Relaxed point defects in HgCd3Ta4O14 (C2/m)

Each is one defect in a periodic cell, named by the atoms that it adds and removes. Nearby atoms may have rearranged, and its site needn't be the most stable one. Unless it was free, the lattice is the bulk crystal's, which may come from another functional.

One O vacancy (Cd12Hg4O55Ta16), relaxed in HSE06:
87
Lattice="-4.3901 -7.365 5.8815 -8.7801 0 11.7629 -12.8345 -7.365 -0.266" pbc="T T T"
Hg -12.611 -7.365 0.768
O -9.755 -5.035 1.716
O -2.577 -1.35 1.734
O -7.1 -3.587 1.939
Ta -15.038 -7.365 2.796
Cd -8.588 -7.365 3.006
O -4.189 -3.739 3.504
O -13.909 -8.781 3.623
O -10.457 -7.365 4.036
O -8.313 -5.051 4.028
O -5.772 -2.3 5.119
O -13.518 -11.042 5.188
O -7.435 -7.365 5.18
O -5.784 -5.128 5.2
O -15.903 -12.449 5.443
O -15.894 -9.707 5.419
Hg -17.142 -7.365 5.643
Ta -4.419 -3.704 5.631
Ta -14.034 -12.877 5.666
Ta -14.011 -9.22 5.663
Hg -10.916 -11.067 5.797
Ta -7.593 -9.2 5.813
O -12.139 -8.728 5.777
O -12.139 -6.002 5.777
Ta -7.593 -5.53 5.813
Ta -7.579 -1.837 5.824
O -14.551 -7.365 5.887
Ta -10.763 -7.365 5.913
O -9.458 -8.815 6.422
O -9.458 -5.915 6.422
O -7.809 -3.685 6.421
O -17.523 -11.106 7.277
O -6.769 -1.407 7.535
O -14.09 -9.551 7.58
O -6.968 -6.015 7.615
O -14.09 -5.179 7.58
O -17.15 -7.365 7.685
O -11.49 -3.778 7.821
O -11.024 -7.365 8.052
Cd -16.274 -12.652 8.65
Ta -19.221 -7.365 8.562
Cd -6.591 -3.681 8.597
Ta -13.182 -11.026 8.695
Cd -9.903 -9.288 8.7
Cd -16.131 -9.091 8.731
Cd -16.131 -5.639 8.731
Cd -9.903 -5.442 8.7
Cd -12.963 -7.365 8.931
O -8.579 -3.626 9.386
O -18.3 -13.315 9.505
O -15.159 -10.949 9.607
O -18.294 -8.791 9.617
O -8.27 -7.365 9.727
O -12.715 -9.62 9.918
O -12.715 -5.11 9.918
O -14.89 -7.365 9.966
O -10.162 -5.065 11
O -17.908 -11.053 11.07
O -11.732 -7.365 11.075
O -10.175 -2.237 11.081
O -20.284 -12.388 11.3
O -20.293 -9.647 11.324
Ta -18.401 -12.875 11.544
Ta -18.424 -9.218 11.547
Ta -8.809 -3.661 11.513
Hg -15.306 -11.028 11.679
Ta -11.969 -5.528 11.706
O -16.509 -8.743 11.78
O -16.509 -5.987 11.78
Ta -15.174 -7.365 11.903
O -18.833 -7.365 11.976
O -12.2 -3.68 12.302
O -13.777 -8.77 12.359
O -13.777 -5.96 12.359
O -21.913 -10.989 13.158
O -11.159 -5.958 13.417
O -18.535 -9.695 13.479
O -15.383 -7.365 13.995
Cd -20.664 -9.444 14.531
Cd -10.981 -3.684 14.479
Ta -17.572 -11.07 14.576
Cd -14.006 -9.049 14.747
Cd -14.006 -5.681 14.747
O -12.497 -7.365 15.378
O -22.684 -13.304 15.499
O -19.549 -11.146 15.488
O -17.093 -9.679 15.79
